Relaxed crystal structures

PtSb2S4 (P-3m1), relaxed in r2SCAN+rVV10:
{"group": "P-3m1", "cell": {"a": 3.547, "c": 13.968}, "sites": [["Pt", "1a", 0, 0, 0], ["Sb", "2c", 0, 0, 0.2886], ["S", "2d", "1/3", "2/3", 0.0899], ["S", "2d", "1/3", "2/3", 0.4053]]}

PtSb2S4 (P4/ncc), relaxed in r2SCAN+rVV10:
{"group": "P4/ncc", "origin": 2, "cell": {"a": 10.17, "c": 6.614}, "sites": [["Pt", "4c", 0.25, 0.25, 0.9108], ["Sb", "8f", 0.928, 0.072, 0.25], ["S", "16g", 0.0443, 0.1529, 0.8959]]}

PtSb2S4 (C2/m), relaxed in r2SCAN+rVV10:
{"group": "C2/m", "cell": {"a": 19.234, "b": 3.579, "c": 10.292, "beta": 82.98}, "sites": [["Pt", "4i", 0.2823, 0, 0.1344], ["S", "4i", 0.8232, 0, 0.9939], ["S", "4i", 0.7405, 0, 0.2774], ["Sb", "4i", 0.3901, 0, 0.2768], ["S", "4i", 0.9628, 0, 0.1652], ["Sb", "4i", 0.6094, 0, 0.2636], ["S", "4i", 0.0955, 0, 0.4278]]}

PtSb2S4 (P-1), relaxed in r2SCAN+rVV10:
{"group": "P-1", "cell": {"a": 5.993, "b": 4.75, "c": 6.454, "alpha": 80.72, "beta": 74.11, "gamma": 73.23}, "sites": [["Pt", "1d", 0.5, 0, 0], ["Sb", "2i", 0.9503, -0.224, 0.2777], ["S", "2i", 0.2699, -0.2465, 0.8934], ["S", "2i", 0.2804, 0.923, 0.3505]]}

PtSb2S4 (C2/m), relaxed in r2SCAN+rVV10:
{"group": "C2/m", "cell": {"a": 11.477, "b": 3.57, "c": 8.602, "beta": 92.36}, "sites": [["Pt", "2a", 0, 0, 0], ["S", "4i", 0.6303, 0, 1.0092], ["Sb", "4i", 0.7488, 0, 0.2713], ["S", "4i", 0.1275, 0, 0.3813]]}

PtSb2S4 (P21/c), relaxed in r2SCAN+rVV10:
{"group": "P2_1/n", "cell": {"a": 7.145, "b": 7.126, "c": 7.038, "beta": 97.06}, "sites": [["Pt", "2c", 0, 0.5, 0], ["Sb", "4e", 0.2393, 0.0605, 0.9194], ["S", "4e", 0.9959, 0.2078, 0.1472], ["S", "4e", 0.4807, 0.1433, 0.2023]]}

PtSb2S4 (P21/m), relaxed in r2SCAN+rVV10:
{"group": "P2_1/m", "cell": {"a": 9.115, "b": 7.376, "c": 5.206, "beta": 64.83}, "sites": [["Pt", "2a", 0, 0, 0], ["S", "2e", 0.9065, 0.25, 0.3041], ["S", "4f", 0.2348, 0.0192, 1.0707], ["Sb", "2e", 0.1544, 0.25, 0.4879], ["Sb", "2e", 0.6086, 0.25, 0.8637], ["S", "2e", 0.4515, 0.25, 0.3832]]}

PtSb2S4 (Pnma), relaxed in r2SCAN+rVV10:
{"group": "Pnma", "cell": {"a": 18.073, "b": 7.182, "c": 5.031}, "sites": [["Pt", "4a", 0, 0, 0], ["S", "4c", 0.965, 0.25, 0.2676], ["S", "8d", 0.1144, 0.015, 0.2072], ["Sb", "4c", 0.0873, 0.25, 0.5791], ["S", "4c", 0.2332, 0.25, 0.5527], ["Sb", "4c", 0.8147, 0.25, 0.5636]]}

PtSb2S4 (P21/m), relaxed in r2SCAN+rVV10:
{"group": "P2_1/m", "cell": {"a": 11.522, "b": 3.932, "c": 7.464, "beta": 81.56}, "sites": [["Pt", "2e", 0.1047, 0.25, 0.1007], ["S", "2e", 0.9693, 0.75, 0.1789], ["Sb", "2e", 0.2436, 0.75, 0.0056], ["S", "2e", 0.1463, 0.25, 0.402], ["S", "2e", 0.4093, 0.75, 0.173], ["Sb", "2e", 0.3509, 0.25, 0.4235], ["S", "2e", 0.3375, 0.75, 0.6984]]}

PtSbPS4 (P21/m), relaxed in r2SCAN+rVV10:
{"group": "P2_1/m", "cell": {"a": 11.021, "b": 3.682, "c": 7.46, "beta": 79.57}, "sites": [["Pt", "2e", 0.1104, 0.25, 0.1031], ["S", "2e", 0.9595, 0.75, 0.1784], ["P", "2e", 0.2398, 0.75, 0.0159], ["S", "2e", 0.1352, 0.25, 0.4105], ["S", "2e", 0.3952, 0.75, 0.1589], ["Sb", "2e", 0.3472, 0.25, 0.4169], ["S", "2e", 0.3277, 0.75, 0.752]]}

PtSbPS4 (C2/m), relaxed in r2SCAN+rVV10:
{"group": "C2/m", "cell": {"a": 18.424, "b": 3.439, "c": 10.239, "beta": 85.17}, "sites": [["Pt", "4i", 0.2889, 0, 0.1335], ["S", "4i", 0.8255, 0, 0.9846], ["S", "4i", 0.7499, 0, 0.2849], ["P", "4i", 0.395, 0, 0.2528], ["S", "4i", 0.9604, 0, 0.1677], ["Sb", "4i", 0.611, 0, 0.2882], ["S", "4i", 0.1039, 0, 0.4554]]}

PtSb2S4 (I4cm), relaxed in r2SCAN+rVV10:
{"group": "I4cm", "cell": {"a": 10.474, "c": 6.245}, "sites": [["Pt", "4a", 0, 0, 0], ["Sb", "8c", 0.18, 0.68, 0.1879], ["S", "16d", 0.0934, 0.2004, 0.0258]]}

PtSb2S4 (P4/ncc), relaxed in HSE06+D3:
{"group": "P4/ncc", "origin": 2, "cell": {"a": 10.012, "c": 6.49}, "sites": [["Pt", "4c", 0.25, 0.25, 0.9109], ["Sb", "8f", 0.9256, 0.0744, 0.25], ["S", "16g", 0.0424, 0.1527, 0.8932]]}

PtSb2S4 (P21/m), relaxed in HSE06+D3:
{"group": "P2_1/m", "cell": {"a": 8.788, "b": 7.27, "c": 5.166, "beta": 64.7}, "sites": [["Pt", "2a", 0, 0, 0], ["S", "2e", 0.8992, 0.25, 0.3079], ["S", "4f", 0.2387, 0.0209, 0.0796], ["Sb", "2e", 0.1531, 0.25, 0.4957], ["Sb", "2e", 0.5978, 0.25, 0.8605], ["S", "2e", 0.4567, 0.25, 0.3874]]}

PtSb2S4 (P21/c), relaxed in r2SCAN+rVV10:
{"group": "P2_1/c", "cell": {"a": 4.447, "b": 11.842, "c": 6.255, "beta": 95.6}, "sites": [["Pt", "2a", 0, 0, 0], ["Sb", "4e", 0.1379, 0.1533, 0.5116], ["S", "4e", 0.1748, 0.6642, 0.6753], ["S", "4e", 0.2623, 0.5467, 0.2101]]}
